Relaxed structures: Sc6IrTe2

In Sc6IrTe2, one Te atom in 12 was replaced by P, Cl or Se. All runs used one cell of 54 atoms, in which the atoms and the lattice relaxed.

Sc6IrTe2 (P31m), relaxed in HSE06:
{"group": "P31m", "cell": {"a": 7.759, "c": 3.823}, "sites": [["Ir", "1a", 0, 0, 0.9997], ["Sc", "3c", 0, 0.3844, 0.0001], ["Sc", "3c", 0, 0.76, 0.5001], ["Te", "2b", "1/3", "2/3", 0.4999]]}

P substituting for Te in Sc6IrTe2 (P31m), 1 in 12, relaxed in r2SCAN:
{"group": "R3", "cell": {"a": 13.341, "c": 23.111}, "sites": [["Ir", "9b", 0.0205, 0.6857, 0.3326], ["Ir", "9b", 0.0258, 0.6783, 0.1674], ["P", "3a", 0, 0, 0.5845], ["Sc", "9b", 0.0683, 0.2007, 0.9982], ["Sc", "9b", 0.0703, 0.2018, 0.8355], ["Sc", "9b", 0.0734, 0.1935, 0.6671], ["Sc", "9b", 0.0743, 0.1915, 0.5034], ["Sc", "9b", 0.0764, 0.2077, 0.1647], ["Sc", "9b", 0.0774, 0.2086, 0.3318], ["Sc", "9b", 0.1542, 0.7417, 0.5835], ["Sc", "9b", 0.1546, 0.744, 0.7491], ["Sc", "9b", 0.1579, 0.7481, 0.9157], ["Sc", "9b", 0.1584, 0.7442, 0.4229], ["Sc", "9b", 0.1626, 0.7517, 0.0775], ["Sc", "9b", 0.1731, 0.7468, 0.2514], ["Te", "3a", 0, 0, 0.0823], ["Te", "3a", 0, 0, 0.2479], ["Te", "3a", 0, 0, 0.4135], ["Te", "3a", 0, 0, 0.7532], ["Te", "3a", 0, 0, 0.9173], ["Te", "9b", 0.001, 0.33, 0.7498], ["Te", "9b", 0.0047, 0.3339, 0.5833]]}

P substituting for Te in Sc6IrTe2 (P31m), 1 in 12, relaxed in PBEsol:
{"group": "R3", "cell": {"a": 13.224, "c": 22.643}, "sites": [["Ir", "9b", 0.0146, 0.6776, 0.1672], ["Ir", "9b", 0.0157, 0.6813, 0.3328], ["P", "3a", 0, 0, 0.5838], ["Sc", "9b", 0.0682, 0.2014, 0.999], ["Sc", "9b", 0.0694, 0.1911, 0.6651], ["Sc", "9b", 0.0704, 0.2021, 0.8354], ["Sc", "9b", 0.0712, 0.1918, 0.503], ["Sc", "9b", 0.0761, 0.2065, 0.1654], ["Sc", "9b", 0.0775, 0.2081, 0.3323], ["Sc", "9b", 0.1568, 0.744, 0.584], ["Sc", "9b", 0.1575, 0.746, 0.7477], ["Sc", "9b", 0.1605, 0.7458, 0.4221], ["Sc", "9b", 0.1613, 0.7499, 0.9166], ["Sc", "9b", 0.1641, 0.7507, 0.0797], ["Sc", "9b", 0.1718, 0.7453, 0.2499], ["Te", "3a", 0, 0, 0.0825], ["Te", "3a", 0, 0, 0.2488], ["Te", "3a", 0, 0, 0.4143], ["Te", "3a", 0, 0, 0.7529], ["Te", "3a", 0, 0, 0.9174], ["Te", "9b", 0.0004, 0.3305, 0.7499], ["Te", "9b", 0.0007, 0.3371, 0.25]]}

P substituting for Te in Sc6IrTe2 (P31m), 1 in 12, relaxed in HSE06:
{"group": "R3", "cell": {"a": 13.352, "c": 23.068}, "sites": [["Ir", "9b", 0.0251, 0.6863, 0.3319], ["Ir", "9b", 0.0302, 0.6777, 0.1681], ["P", "3a", 0, 0, 0.5837], ["Sc", "9b", 0.069, 0.2004, 0.9978], ["Sc", "9b", 0.0716, 0.2024, 0.8358], ["Sc", "9b", 0.0746, 0.1907, 0.5026], ["Sc", "9b", 0.0769, 0.2087, 0.164], ["Sc", "9b", 0.0778, 0.1955, 0.6689], ["Sc", "9b", 0.0779, 0.2098, 0.3317], ["Sc", "9b", 0.1533, 0.7428, 0.7497], ["Sc", "9b", 0.1537, 0.7409, 0.5835], ["Sc", "9b", 0.1567, 0.7472, 0.9157], ["Sc", "9b", 0.1579, 0.7446, 0.424], ["Sc", "9b", 0.161, 0.7513, 0.0764], ["Sc", "9b", 0.1763, 0.7497, 0.2512], ["Te", "3a", 0, 0, 0.0821], ["Te", "3a", 0, 0, 0.2475], ["Te", "3a", 0, 0, 0.4122], ["Te", "3a", 0, 0, 0.7541], ["Te", "3a", 0, 0, 0.9175], ["Te", "9b", 0.0018, 0.3306, 0.7497], ["Te", "9b", 0.0058, 0.3354, 0.5832]]}

Cl substituting for Te in Sc6IrTe2 (P31m), 1 in 12, relaxed in r2SCAN:
54
Lattice="7.7418 0.1159 7.6419 -3.777 6.6951 7.6487 -3.9704 -6.7972 7.6406" pbc="T T T"
Sc -1.562 -2.657 3.835
Sc 3.021 0.06 3.776
Ir -0.141 0.221 3.798
Sc -1.603 2.508 3.865
Sc 0.854 -1.569 5.686
Sc 0.953 1.643 5.666
Sc -1.889 -0.08 5.769
Sc -1.485 -2.661 7.638
Sc 2.923 0.045 7.617
Ir 0.003 0.193 7.64
Sc -1.489 2.587 7.65
Te -0.045 -4.491 9.543
Sc 0.864 -1.614 9.523
Te 0.05 4.516 9.535
Sc -2.996 -5.121 9.554
Cl -3.321 -2.388 9.552
Te 3.81 -2.192 9.566
Sc -1.867 -0.054 9.574
Sc 5.82 0.032 9.556
Sc 0.879 1.652 9.596
Te -3.846 2.236 9.566
Te 3.798 2.273 9.561
Sc -2.909 5.143 9.564
Sc 2.327 -4.149 11.448
Sc -1.484 -2.659 11.467
Sc -4.773 0.031 11.533
Ir 0.147 0.031 11.484
Sc 2.918 0.03 11.494
Sc -1.503 2.636 11.493
Sc 2.379 4.13 11.467
Te -3.905 -2.28 13.291
Te -0.103 -4.534 13.352
Sc 0.86 -1.677 13.39
Sc -1.823 -0.031 13.414
Sc 0.885 1.668 13.416
Te -3.834 2.227 13.387
Te 3.836 2.312 13.399
Te 0.034 4.525 13.366
Te 3.839 -2.222 13.47
Sc -6.768 1.515 13.453
Sc 2.185 -4.214 15.248
Ir 3.655 -6.489 15.306
Sc -1.571 -2.666 15.278
Sc -4.705 -0.034 15.305
Ir 0.241 -0.031 15.306
Sc 2.974 0.07 15.279
Sc -1.494 2.66 15.28
Sc 2.392 4.167 15.295
Sc 0.95 1.659 17.144
Sc -1.827 -0.064 17.168
Sc 0.838 -1.68 17.26
Ir 0.121 0.153 19.104
Sc 0.857 -1.588 21.031
Sc -1.865 -0.086 20.961

Cl substituting for Te in Sc6IrTe2 (P31m), 1 in 12, relaxed in PBEsol:
54
Lattice="7.658 0.0856 7.5021 -3.7558 6.6399 7.503 -3.9014 -6.7208 7.5002" pbc="T T T"
Sc 2.993 0.051 3.724
Ir -0.091 0.163 3.74
Sc -1.55 -2.63 3.757
Sc -1.544 2.499 3.803
Sc 0.866 -1.577 5.605
Sc 0.952 1.635 5.609
Sc -1.894 -0.065 5.654
Sc -1.511 -2.648 7.509
Sc 2.947 0.038 7.488
Ir -0.036 0.12 7.506
Sc -1.483 2.573 7.502
Sc -2.947 -5.038 9.387
Te -0.035 -4.447 9.373
Cl -3.372 -2.335 9.385
Te 3.775 -2.172 9.392
Sc 0.861 -1.611 9.362
Sc -1.894 -0.064 9.403
Sc 5.764 0.021 9.368
Sc 0.905 1.646 9.378
Te -3.807 2.224 9.389
Te 3.795 2.239 9.377
Te 0.038 4.472 9.36
Sc -2.879 5.073 9.383
Sc 2.291 -4.056 11.244
Sc 2.351 4.066 11.248
Sc -1.506 -2.65 11.251
Sc -4.691 0.003 11.289
Sc 2.911 0.039 11.27
Ir 0.069 0.068 11.259
Sc -1.476 2.606 11.266
Te -0.069 -4.479 13.106
Te -3.851 -2.256 13.074
Sc 0.863 -1.652 13.121
Te -3.797 2.213 13.136
Te 3.801 2.275 13.148
Te 0.031 4.478 13.12
Te 3.791 -2.199 13.197
Sc -1.831 -0.03 13.165
Sc 0.898 1.657 13.167
Sc 4.78 5.106 13.162
Sc 2.226 -4.161 14.946
Ir 3.72 -6.486 15.01
Sc -1.535 -2.655 14.994
Sc -4.665 -0.015 15.014
Ir 0.174 -0.019 15.032
Sc 2.943 0.066 15.001
Sc -1.48 2.638 15.017
Sc 2.342 4.097 15.02
Sc 0.893 -1.697 16.901
Sc -1.819 -0.051 16.867
Sc 0.94 1.663 16.872
Ir 0.145 0.025 18.738
Sc -1.844 -0.063 20.569
Sc 0.956 1.637 20.626

Cl substituting for Te in Sc6IrTe2 (P31m), 1 in 12, relaxed in HSE06:
54
Lattice="7.7295 0.1921 7.631 -3.6995 6.6797 7.6325 -4.031 -6.8693 7.6309" pbc="T T T"
Sc -1.563 -2.68 3.829
Sc 2.931 0.083 3.793
Ir 0.049 0.22 3.793
Sc -1.57 2.473 3.858
Sc 0.832 -1.609 5.693
Sc -1.852 -0.11 5.724
Sc 0.957 1.669 5.712
Ir -3.992 -6.658 7.65
Sc -1.485 -2.671 7.609
Sc 2.933 0.052 7.629
Ir 0.048 0.175 7.633
Sc -1.475 2.534 7.624
Sc -3.093 -5.115 9.533
Te -0.126 -4.507 9.54
Cl -3.327 -2.391 9.541
Sc 0.859 -1.617 9.548
Sc -1.853 -0.096 9.543
Sc 5.858 0.089 9.548
Sc 0.936 1.658 9.533
Te -3.824 2.188 9.544
Te 3.829 2.321 9.542
Te 0.096 4.519 9.516
Sc -2.881 5.084 9.533
Te 3.817 -2.171 9.566
Ir 0.07 0.164 11.447
Sc -1.457 2.539 11.449
Sc 2.442 4.185 11.442
Sc 2.246 -4.162 11.455
Sc -1.495 -2.671 11.47
Sc -4.773 -0.066 11.492
Sc 2.93 0.059 11.468
Te -0.163 -4.547 13.346
Te -3.921 -2.346 13.276
Sc 2.173 6.75 13.338
Te 3.816 -2.169 13.445
Sc 0.83 -1.637 13.387
Sc -1.839 -0.1 13.374
Sc 0.952 1.653 13.366
Te -3.823 2.163 13.359
Te 3.856 2.353 13.368
Te 0.108 4.518 13.352
Sc 4.849 5.256 13.359
Sc 2.133 -4.222 15.22
Sc 2.952 0.114 15.247
Sc -1.581 -2.684 15.251
Sc -4.79 -0.097 15.261
Ir 0.102 0.15 15.288
Sc -1.44 2.54 15.277
Sc 2.45 4.196 15.277
Sc 0.809 -1.67 17.177
Sc -1.858 -0.12 17.169
Sc 1.004 1.648 17.186
Ir 0.082 0.159 19.073
Sc 0.965 1.661 21

Se substituting for Te in Sc6IrTe2 (P31m), 1 in 12, relaxed in r2SCAN:
{"group": "R3", "cell": {"a": 13.379, "c": 23.047}, "sites": [["Ir", "9b", 0.0053, 0.6522, 0.9993], ["Ir", "9b", 0.0234, 0.6775, 0.1672], ["Sc", "9b", 0.0686, 0.2011, 0.9984], ["Sc", "9b", 0.0694, 0.2016, 0.8343], ["Sc", "9b", 0.0743, 0.2002, 0.6684], ["Sc", "9b", 0.0759, 0.2077, 0.1652], ["Sc", "9b", 0.0778, 0.1997, 0.5017], ["Sc", "9b", 0.0779, 0.2076, 0.3323], ["Sc", "9b", 0.1549, 0.7418, 0.5834], ["Sc", "9b", 0.1558, 0.7447, 0.75], ["Sc", "9b", 0.1579, 0.7424, 0.4207], ["Sc", "9b", 0.1594, 0.7495, 0.9146], ["Sc", "9b", 0.1634, 0.7522, 0.0789], ["Sc", "9b", 0.1686, 0.7467, 0.2524], ["Se", "3a", 0, 0, 0.5846], ["Te", "3a", 0, 0, 0.0824], ["Te", "3a", 0, 0, 0.2482], ["Te", "3a", 0, 0, 0.4155], ["Te", "3a", 0, 0, 0.7513], ["Te", "3a", 0, 0, 0.9168], ["Te", "9b", 0, 0.3375, 0.2501], ["Te", "9b", 0.0001, 0.33, 0.75]]}

Se substituting for Te in Sc6IrTe2 (P31m), 1 in 12, relaxed in PBEsol:
{"group": "R3", "cell": {"a": 13.263, "c": 22.566}, "sites": [["Ir", "9b", 0.0037, 0.6577, 0.6662], ["Ir", "9b", 0.0105, 0.6764, 0.8337], ["Sc", "9b", 0.0696, 0.2023, 0.6658], ["Sc", "9b", 0.0703, 0.2023, 0.5009], ["Sc", "9b", 0.0703, 0.1971, 0.3329], ["Sc", "9b", 0.0728, 0.1982, 0.1683], ["Sc", "9b", 0.0758, 0.2059, 0.8324], ["Sc", "9b", 0.0778, 0.2069, 0.9996], ["Sc", "9b", 0.1582, 0.7451, 0.2506], ["Sc", "9b", 0.1592, 0.7471, 0.4149], ["Sc", "9b", 0.1604, 0.7449, 0.0865], ["Sc", "9b", 0.1627, 0.7507, 0.5826], ["Sc", "9b", 0.1643, 0.7503, 0.7484], ["Sc", "9b", 0.1675, 0.7453, 0.917], ["Se", "3a", 0, 0, 0.2507], ["Te", "3a", 0, 0, 0.083], ["Te", "3a", 0, 0, 0.4178], ["Te", "3a", 0, 0, 0.5835], ["Te", "3a", 0, 0, 0.7492], ["Te", "3a", 0, 0, 0.916], ["Te", "9b", 0.0012, 0.3364, 0.9167], ["Te", "9b", 0.0025, 0.3355, 0.0833]]}

Se substituting for Te in Sc6IrTe2 (P31m), 1 in 12, relaxed in HSE06:
{"group": "R3", "cell": {"a": 13.392, "c": 23.015}, "sites": [["Ir", "9b", 0.0011, 0.6466, 0.9988], ["Ir", "9b", 0.0283, 0.6776, 0.1677], ["Sc", "9b", 0.069, 0.2006, 0.998], ["Sc", "9b", 0.0702, 0.2022, 0.8347], ["Sc", "9b", 0.0763, 0.2091, 0.1647], ["Sc", "9b", 0.0781, 0.209, 0.332], ["Sc", "9b", 0.0782, 0.1988, 0.501], ["Sc", "9b", 0.0791, 0.2034, 0.6701], ["Sc", "9b", 0.1539, 0.7406, 0.5829], ["Sc", "9b", 0.1544, 0.7436, 0.7514], ["Sc", "9b", 0.1576, 0.7427, 0.4221], ["Sc", "9b", 0.1583, 0.7488, 0.9148], ["Sc", "9b", 0.1621, 0.7521, 0.0772], ["Sc", "9b", 0.1712, 0.749, 0.2522], ["Se", "3a", 0, 0, 0.5841], ["Te", "3a", 0, 0, 0.0824], ["Te", "3a", 0, 0, 0.248], ["Te", "3a", 0, 0, 0.4141], ["Te", "3a", 0, 0, 0.7518], ["Te", "3a", 0, 0, 0.9168], ["Te", "9b", 0.0008, 0.3306, 0.7499], ["Te", "9b", 0.0056, 0.3346, 0.5835]]}
